Relaxed crystal structures

BiTa7O19 (P-6c2), relaxed in r2SCANh:
{"group": "P-6c2", "cell": {"a": 6.211, "c": 20.009}, "sites": [["Bi", "2a", 0, 0, 0], ["Ta", "2c", "1/3", "2/3", 0], ["Ta", "12l", 0.0267, 0.3341, 0.1564], ["O", "4g", 0, 0, 0.134], ["O", "4h", "1/3", "2/3", 0.1668], ["O", "6k", 0.0437, 0.2925, 0.25], ["O", "12l", 0.0991, 0.383, 0.0571], ["O", "12l", 0.4205, 0.0872, 0.6536]]}

BiSbB6O12 (P2), relaxed in r2SCANh:
{"group": "P2", "cell": {"a": 7.097, "b": 5.03, "c": 6.464, "beta": 105.53}, "sites": [["Bi", "1b", 0, 0.6897, 0.5], ["Sb", "1d", 0.5, 0.2142, 0.5], ["B", "1a", 0, 0.9772, 0], ["B", "1c", 0.5, 0.4774, 0], ["B", "2e", 0.7522, 0.1317, 0.1971], ["B", "2e", 0.2546, 0.635, 0.1958], ["O", "2e", 0.8525, 0.1439, 0.0485], ["O", "2e", 0.3521, 0.6439, 0.046], ["O", "2e", 0.094, 0.7984, 0.1841], ["O", "2e", 0.5925, 0.3015, 0.1867], ["O", "2e", 0.7953, 0.9866, 0.3802], ["O", "2e", 0.3005, 0.4873, 0.3809]]}

BiTaOF6 (Aem2), relaxed in r2SCANh:
{"group": "Aem2", "cell": {"a": 6.74, "b": 10.934, "c": 7.576}, "sites": [["Bi", "4a", 0, 0, 0], ["Ta", "4c", 0.4947, 0.25, 0.0343], ["O", "4c", 0.4468, 0.25, 0.2714], ["F", "8d", 0.0601, 0.1129, 0.2719], ["F", "8d", 0.2986, 0.1257, 0.9763], ["F", "8d", 0.307, 0.1237, 0.5569]]}

KBiTa4O4F16 (Pnn2), relaxed in r2SCANh:
{"group": "Pnn2", "cell": {"a": 10.67, "b": 10.861, "c": 7.433}, "sites": [["Bi", "2a", 0, 0, 0.0002], ["K", "2b", 0, 0.5, -0.0038], ["Ta", "4c", 0.2464, 0.2483, 0.2649], ["Ta", "4c", 0.2535, 0.2509, 0.7644], ["O", "4c", 0.2062, 0.2287, 0.5041], ["O", "4c", 0.2921, 0.2705, 0.0041], ["F", "4c", 0.1534, 0.0995, 0.1867], ["F", "4c", 0.3447, 0.3991, 0.3212], ["F", "4c", 0.1018, 0.3415, 0.209], ["F", "4c", 0.3972, 0.1582, 0.2852], ["F", "4c", 0.1029, 0.1526, 0.829], ["F", "4c", 0.3994, 0.3466, 0.677], ["F", "4c", 0.1577, 0.3973, 0.757], ["F", "4c", 0.3439, 0.1024, 0.7357]]}

KBiNb4O4F16 (Pnn2), relaxed in r2SCANh:
{"group": "Pnn2", "cell": {"a": 10.619, "b": 10.852, "c": 7.566}, "sites": [["Bi", "2a", 0, 0, 0], ["K", "2b", 0, 0.5, 0.9903], ["Nb", "4c", 0.2423, 0.2472, 0.2787], ["Nb", "4c", 0.2575, 0.2514, 0.7778], ["O", "4c", 0.1992, 0.2294, 0.5014], ["O", "4c", 0.2987, 0.2683, 0.0014], ["F", "4c", 0.1529, 0.0993, 0.1852], ["F", "4c", 0.3437, 0.3986, 0.3245], ["F", "4c", 0.1051, 0.3416, 0.1962], ["F", "4c", 0.3945, 0.1581, 0.2859], ["F", "4c", 0.1043, 0.1521, 0.8336], ["F", "4c", 0.3994, 0.346, 0.6725], ["F", "4c", 0.1583, 0.3948, 0.7573], ["F", "4c", 0.3426, 0.1035, 0.7232]]}

BiNbOF6 (Aem2), relaxed in r2SCANh:
{"group": "Aem2", "cell": {"a": 6.687, "b": 10.931, "c": 7.7}, "sites": [["Bi", "4a", 0, 0, 0], ["Nb", "4c", 0.4901, 0.25, 0.0555], ["O", "4c", 0.4415, 0.25, 0.2783], ["F", "8d", 0.0662, 0.1112, 0.2797], ["F", "8d", 0.2968, 0.1266, 0.9806], ["F", "8d", 0.3087, 0.1238, 0.566]]}

NaBiNb4O4F16 (C2), relaxed in r2SCANh:
{"group": "I2", "cell": {"a": 9.96, "b": 7.841, "c": 9.899, "beta": 89.52}, "sites": [["Bi", "2a", 0, 0.0051, 0], ["Na", "2b", 0.5, -0.0001, 0], ["Nb", "4c", 0.2501, 0.2851, 0.2471], ["Nb", "4c", 0.2544, 0.0276, 0.735], ["O", "4c", 0.2537, 0.5079, 0.232], ["O", "4c", 0.2611, 0.2516, 0.7255], ["F", "4c", 0.1059, 0.2374, 0.1184], ["F", "4c", 0.3943, 0.2832, 0.3905], ["F", "4c", 0.3869, 0.2264, 0.1209], ["F", "4c", 0.1279, 0.2755, 0.3955], ["F", "4c", 0.2298, 0.0256, 0.9403], ["F", "4c", 0.0586, 1.0095, 0.7623], ["F", "4c", 0.4361, -0.0132, 0.7757], ["F", "4c", 0.256, 0.9666, 0.5545]]}

SrBi2Nb8O8F32 (P2), relaxed in r2SCANh:
{"group": "P2", "cell": {"a": 10.783, "b": 7.478, "c": 10.514, "beta": 89.93}, "sites": [["Bi", "1a", 0, -0.0007, 0], ["Bi", "1d", 0.5, 0.4984, 0.5], ["Sr", "1c", 0.5, 0.9937, 0], ["Nb", "2e", 0.2427, 0.2872, 0.2477], ["Nb", "2e", 0.2451, 0.7846, 0.2641], ["Nb", "2e", 0.2468, 0.7704, 0.7359], ["Nb", "2e", 0.2445, 0.271, 0.7526], ["O", "2e", 0.2401, 0.5105, 0.1945], ["O", "2e", 0.2539, 0.01, 0.311], ["O", "2e", 0.2589, -0.0053, 0.6873], ["O", "2e", 0.2404, 0.4954, 0.8034], ["F", "2e", 0.098, 0.1982, 0.1523], ["F", "2e", 0.4011, 0.3238, 0.3446], ["F", "2e", 0.3461, 0.1854, 0.1143], ["F", "2e", 0.1597, 0.3179, 0.3998], ["F", "2e", 0.1537, 0.8416, 0.1031], ["F", "2e", 0.3461, 0.6798, 0.4004], ["F", "2e", 0.3917, 0.7963, 0.1572], ["F", "2e", 0.0938, 0.7234, 0.335], ["F", "2e", 0.4028, 0.6828, 0.6538], ["F", "2e", 0.0997, 0.8119, 0.8445], ["F", "2e", 0.1613, 0.6744, 0.599], ["F", "2e", 0.3466, 0.8046, 0.8876], ["F", "2e", 0.3481, 0.324, 0.6027], ["F", "2e", 0.156, 0.1639, 0.9011], ["F", "2e", 0.0956, 0.2597, 0.6665], ["F", "2e", 0.3916, 0.1945, 0.8439]]}

NaBiTi2O2F8 (C2), relaxed in r2SCANh:
{"group": "C2", "cell": {"a": 8.975, "b": 6.56, "c": 7.382, "beta": 113.77}, "sites": [["Bi", "2a", 0, 0.543, 0], ["Na", "2b", 0, 0.4081, 0.5], ["Ti", "4c", -0.0129, -0.0346, 0.7377], ["O", "2a", 0, 0.8762, 0], ["O", "2b", 0, 0.0025, 0.5], ["F", "4c", 0.0177, 0.6682, 0.7181], ["F", "4c", 0.9691, 0.246, 0.7751], ["F", "4c", 0.2239, 0.006, 0.872], ["F", "4c", 0.768, 0.9283, 0.6345]]}

NaBiTi2O2F8 (P1), relaxed in r2SCANh:
{"group": "P1", "cell": {"a": 5.569, "b": 5.546, "c": 7.473, "alpha": 109.34, "beta": 109.76, "gamma": 71.8}, "sites": [["Bi", "1a", 0.457, 0.543, 0.005], ["Na", "1a", 0.5835, 0.4113, 0.5031], ["Ti", "1a", 0.019, 0.9537, 0.7556], ["Ti", "1a", 0.0399, 0.9821, 0.2812], ["O", "1a", 0.1161, 0.8812, -0.0045], ["O", "1a", 0.9916, 0.0131, 0.5047], ["F", "1a", 0.3389, 0.6825, 0.719], ["F", "1a", 0.3029, 0.647, 0.278], ["F", "1a", 0.7231, 0.2297, 0.7832], ["F", "1a", 0.7781, 0.2831, 0.2282], ["F", "1a", 0.2219, 0.2299, 0.8707], ["F", "1a", 0.7696, 0.7832, 0.1261], ["F", "1a", 0.8209, 0.7117, 0.6299], ["F", "1a", 0.3062, 0.1515, 0.3649]]}

Na2BiTi2NbO3F12 (Cc), relaxed in r2SCANh:
{"group": "Cc", "cell": {"a": 9.044, "b": 6.536, "c": 22.643, "beta": 114.8}, "sites": [["Bi", "4a", 0.0001, 0.5809, 0.0023], ["Na", "4a", 0.9978, 0.4587, 0.1703], ["Na", "4a", 0.9988, 0.5423, 0.3329], ["Ti", "4a", 0.9866, 1.0057, 0.9211], ["Ti", "4a", 0.011, 0.0144, 0.0938], ["Nb", "4a", -0.0014, 1.0002, 0.2572], ["O", "4a", -0.0011, 0.9232, 0.9991], ["O", "4a", 0.0029, 0.0572, 0.167], ["O", "4a", -0.003, 0.9537, 0.3353], ["F", "4a", 0.0089, 0.7119, 0.9072], ["F", "4a", 0.9815, 0.7147, 0.0934], ["F", "4a", 0.9802, 0.2922, 0.9293], ["F", "4a", 0.0216, 0.2952, 0.0735], ["F", "4a", 0.2251, 0.0384, 0.9566], ["F", "4a", 0.7743, 0.0391, 0.042], ["F", "4a", 0.7667, 0.9873, 0.8786], ["F", "4a", 0.229, 0.9749, 0.1206], ["F", "4a", 0.0195, 0.7127, 0.2421], ["F", "4a", 0.9785, 0.2945, 0.2594], ["F", "4a", 0.2305, 0.0327, 0.291], ["F", "4a", 0.7677, 0.9767, 0.2079]]}

Na2BiTiNb3O4F16 (P1), relaxed in r2SCANh:
{"group": "P1", "cell": {"a": 9.106, "b": 6.604, "c": 7.847, "alpha": 63.97, "beta": 79.97, "gamma": 88.55}, "sites": [["Bi", "1a", 0.0065, 0.582, 0.0037], ["Na", "1a", 0.4976, 0.0405, 0.995], ["Na", "1a", 0.2492, 0.7222, 0.4976], ["Ti", "1a", 0.1185, 0.1218, 0.7734], ["Nb", "1a", 0.8625, 0.8697, 0.2762], ["Nb", "1a", 0.6026, 0.6173, 0.7759], ["Nb", "1a", 0.3829, 0.3619, 0.2969], ["O", "1a", -0.0055, 0.9183, 0.9968], ["O", "1a", 0.7544, 0.7853, 0.5079], ["O", "1a", 0.4859, 0.462, 0.0052], ["O", "1a", 0.2734, 0.2873, 0.5286], ["F", "1a", 0.1668, 0.838, 0.7409], ["F", "1a", 0.0855, 0.398, 0.7867], ["F", "1a", 0.2808, 0.0837, 0.896], ["F", "1a", 0.9892, 0.1709, 0.6138], ["F", "1a", 0.8532, 0.5689, 0.2776], ["F", "1a", 0.9134, 0.1822, 0.1993], ["F", "1a", 0.7009, 0.9541, 0.1382], ["F", "1a", 0.0511, 0.7941, 0.3592], ["F", "1a", 0.6653, 0.3501, 0.7579], ["F", "1a", 0.5774, 0.9047, 0.774], ["F", "1a", 0.7874, 0.6156, 0.8857], ["F", "1a", 0.456, 0.6584, 0.6209], ["F", "1a", 0.4095, 0.6772, 0.2354], ["F", "1a", 0.3489, 0.0801, 0.288], ["F", "1a", 0.5712, 0.2933, 0.3577], ["F", "1a", 0.1998, 0.4679, 0.1664]]}

NaCaBiTi3O3F12 (Cc), relaxed in r2SCANh:
{"group": "Cc", "cell": {"a": 13.916, "b": 6.49, "c": 16.463, "beta": 125.95}, "sites": [["Bi", "4a", 0.0074, 0.5833, 0.004], ["Na", "4a", 0.3415, 0.4537, 0.1721], ["Ca", "4a", 0.6623, 0.5581, 0.3306], ["Ti", "4a", 0.8412, 0.0019, 0.9226], ["Ti", "4a", 0.1879, 0.0127, 0.093], ["Ti", "4a", 0.5149, 0.9989, 0.2579], ["O", "4a", 0.9961, 0.9199, 0.9993], ["O", "4a", 0.3361, 0.0562, 0.1658], ["O", "4a", 0.6653, 0.9353, 0.3345], ["F", "4a", 0.8037, 0.7031, 0.8968], ["F", "4a", 0.8582, 0.2956, 0.9386], ["F", "4a", 0.8321, 0.0247, 0.8062], ["F", "4a", 0.8258, 0.9801, 0.0263], ["F", "4a", 0.1944, 0.7076, 0.1056], ["F", "4a", 0.1416, 0.2929, 0.0612], ["F", "4a", 0.165, 0.0239, 0.1957], ["F", "4a", 0.1671, 0.9667, 0.9696], ["F", "4a", 0.478, 0.7133, 0.2274], ["F", "4a", 0.5325, 0.2884, 0.2781], ["F", "4a", 0.5082, 0.0426, 0.1394], ["F", "4a", 0.491, 0.965, 0.3603]]}

Na5Bi2Ti4Nb3O7F28 (P1), relaxed in r2SCANh:
{"group": "P1", "cell": {"a": 5.58, "b": 5.6, "c": 26.564, "alpha": 109.85, "beta": 109.82, "gamma": 71.97}, "sites": [["Bi", "1a", 0.4205, 0.5813, 0.0029], ["Bi", "1a", 0.5799, 0.4191, 0.4287], ["Na", "1a", 0.539, 0.4571, 0.146], ["Na", "1a", 0.4572, 0.5398, 0.2844], ["Na", "1a", 0.4657, 0.5282, 0.5724], ["Na", "1a", 0.5105, 0.4854, 0.7135], ["Na", "1a", 0.5107, 0.4871, 0.8556], ["Ti", "1a", 0.9814, 0.9941, 0.9338], ["Ti", "1a", 0.9977, 0.0252, 0.0807], ["Ti", "1a", 0.991, 0.9811, 0.3597], ["Ti", "1a", 0.0248, 0.9952, 0.5064], ["Nb", "1a", 0.9983, 0.9986, 0.2199], ["Nb", "1a", 0.0002, 0.9953, 0.6462], ["Nb", "1a", 0.9942, 0.0025, 0.7929], ["O", "1a", 0.0782, 0.9201, 0.9998], ["O", "1a", 0.9472, 0.0596, 0.143], ["O", "1a", 0.0416, 0.951, 0.2864], ["O", "1a", 0.9196, 0.0766, 0.4259], ["O", "1a", 0.0517, 0.9513, 0.5689], ["O", "1a", -0.0205, 1.0113, 0.7133], ["O", "1a", 0.979, 0.0221, 0.8606], ["F", "1a", 0.2959, 0.7143, 0.9222], ["F", "1a", 0.2663, 0.6964, 0.0801], ["F", "1a", 0.6931, 0.2748, 0.9395], ["F", "1a", 0.7302, 0.3151, 0.0634], ["F", "1a", 0.1909, 0.261, 0.964], ["F", "1a", 0.735, 0.8145, 0.0363], ["F", "1a", 0.7709, 0.7641, 0.8974], ["F", "1a", 0.2569, 0.2016, 0.1033], ["F", "1a", 0.3042, 0.7311, 0.2069], ["F", "1a", 0.6864, 0.2732, 0.2218], ["F", "1a", 0.2007, 0.26, 0.2486], ["F", "1a", 0.7881, 0.7468, 0.1777], ["F", "1a", 0.7201, 0.2959, 0.3476], ["F", "1a", 0.6977, 0.269, 0.5063], ["F", "1a", 0.2697, 0.69, 0.3667], ["F", "1a", 0.3133, 0.723, 0.4894], ["F", "1a", 0.2623, 0.1866, 0.3897], ["F", "1a", 0.8095, 0.7368, 0.4622], ["F", "1a", 0.7524, 0.7801, 0.3232], ["F", "1a", 0.2089, 0.2477, 0.529], ["F", "1a", 0.7304, 0.3041, 0.6376], ["F", "1a", 0.2769, 0.6827, 0.6449], ["F", "1a", 0.2578, 0.202, 0.6742], ["F", "1a", 0.7434, 0.7901, 0.6044], ["F", "1a", 0.7169, 0.3107, 0.7872], ["F", "1a", 0.2735, 0.6974, 0.7849], ["F", "1a", 0.2506, 0.2099, 0.8185], ["F", "1a", 0.749, 0.7839, 0.7532]]}

Na2BiTi2TaO3F12 (Cc), relaxed in r2SCANh:
{"group": "Cc", "cell": {"a": 9.026, "b": 6.555, "c": 22.475, "beta": 114.38}, "sites": [["Bi", "4a", -0.0005, 0.5874, 0.0017], ["Na", "4a", 0.9973, 0.46, 0.1694], ["Na", "4a", 0.9995, 0.544, 0.3335], ["Ti", "4a", 0.9863, 0.0106, 0.9191], ["Ti", "4a", 0.0107, 0.0161, 0.0919], ["Ta", "4a", 0.9989, 0.0016, 0.2553], ["O", "4a", 0.9998, 0.9244, 0.9997], ["O", "4a", 0.0003, 0.0561, 0.1667], ["O", "4a", 0.9993, 0.9524, 0.3364], ["F", "4a", 0.0099, 0.7142, 0.9071], ["F", "4a", 0.98, 0.7175, 0.0937], ["F", "4a", 0.9749, 0.2943, 0.9284], ["F", "4a", 0.0263, 0.2958, 0.0748], ["F", "4a", 0.2251, 0.0477, 0.9579], ["F", "4a", 0.7753, 0.0468, 0.0417], ["F", "4a", 0.7667, 0.9862, 0.8793], ["F", "4a", 0.2289, 0.9744, 0.1212], ["F", "4a", 0.0166, 0.7136, 0.2414], ["F", "4a", 0.9812, 0.2941, 0.2601], ["F", "4a", 0.2309, 0.0295, 0.2899], ["F", "4a", 0.7672, 0.9799, 0.2098]]}

Na2BiTi2TaO3F12 (Cc), relaxed in HSEsol:
{"group": "Cc", "cell": {"a": 8.992, "b": 6.567, "c": 22.358, "beta": 114.11}, "sites": [["Bi", "4a", 0.9994, 0.5899, 0.0015], ["Na", "4a", 0.9962, 0.4627, 0.1689], ["Na", "4a", 1.0009, 0.5401, 0.3335], ["Ti", "4a", 0.988, 0.0115, 0.9188], ["Ti", "4a", 0.0092, 0.0164, 0.0906], ["Ta", "4a", 0.9992, 0.0015, 0.2546], ["O", "4a", 0.9998, 0.9226, 0.9998], ["O", "4a", -0.0017, 0.0509, 0.1659], ["O", "4a", 1.0013, 0.9578, 0.3368], ["F", "4a", 0.0098, 0.7155, 0.9075], ["F", "4a", 0.9823, 0.7187, 0.0934], ["F", "4a", 0.9778, 0.2922, 0.9286], ["F", "4a", 0.0219, 0.2942, 0.074], ["F", "4a", 0.2255, 0.047, 0.9581], ["F", "4a", 0.7743, 0.0451, 0.0417], ["F", "4a", 0.7693, 0.9894, 0.8801], ["F", "4a", 0.227, 0.981, 0.1203], ["F", "4a", 0.0146, 0.714, 0.2421], ["F", "4a", 0.9838, 0.2927, 0.2593], ["F", "4a", 0.2307, 0.0258, 0.2886], ["F", "4a", 0.7678, 0.9817, 0.2111]]}
